Relaxed point defects in CaNiAl2 (Cmcm)

Each is one defect in a periodic cell, named by the atoms that it adds and removes. Nearby atoms may have rearranged, and its site needn't be the most stable one. Unless it was free, the lattice is the bulk crystal's, which may come from another functional.

One interstitial He atom (Al8Ca4HeNi4), relaxed in r2SCAN with the lattice free:
17
Lattice="-2.0136 -5.3175 -0.0199 4.0361 -0.0291 -7.1341 12.1096 -0.0373 -7.1335" pbc="T T T"
He 10.073 -5.227 -10.696
Al 8.086 -3.331 -10.24
Al 12.172 -3.315 -10.239
Ni 6.092 -2.848 -8.89
Ni 10.138 -2.819 -8.886
Ca 8.117 -0.421 -8.925
Ca 12.156 -0.441 -8.692
Al 8.133 -3.35 -7.572
Al 4.066 -3.375 -7.548
Al 10.125 -1.778 -6.664
Al 6.111 -1.749 -6.687
Ca 6.117 -4.694 -5.551
Ni 8.114 -2.306 -5.351
Ca 2.059 -4.697 -5.308
Ni 4.081 -2.279 -5.343
Al 2.071 -1.761 -3.991
Al 6.077 -1.842 -4.002
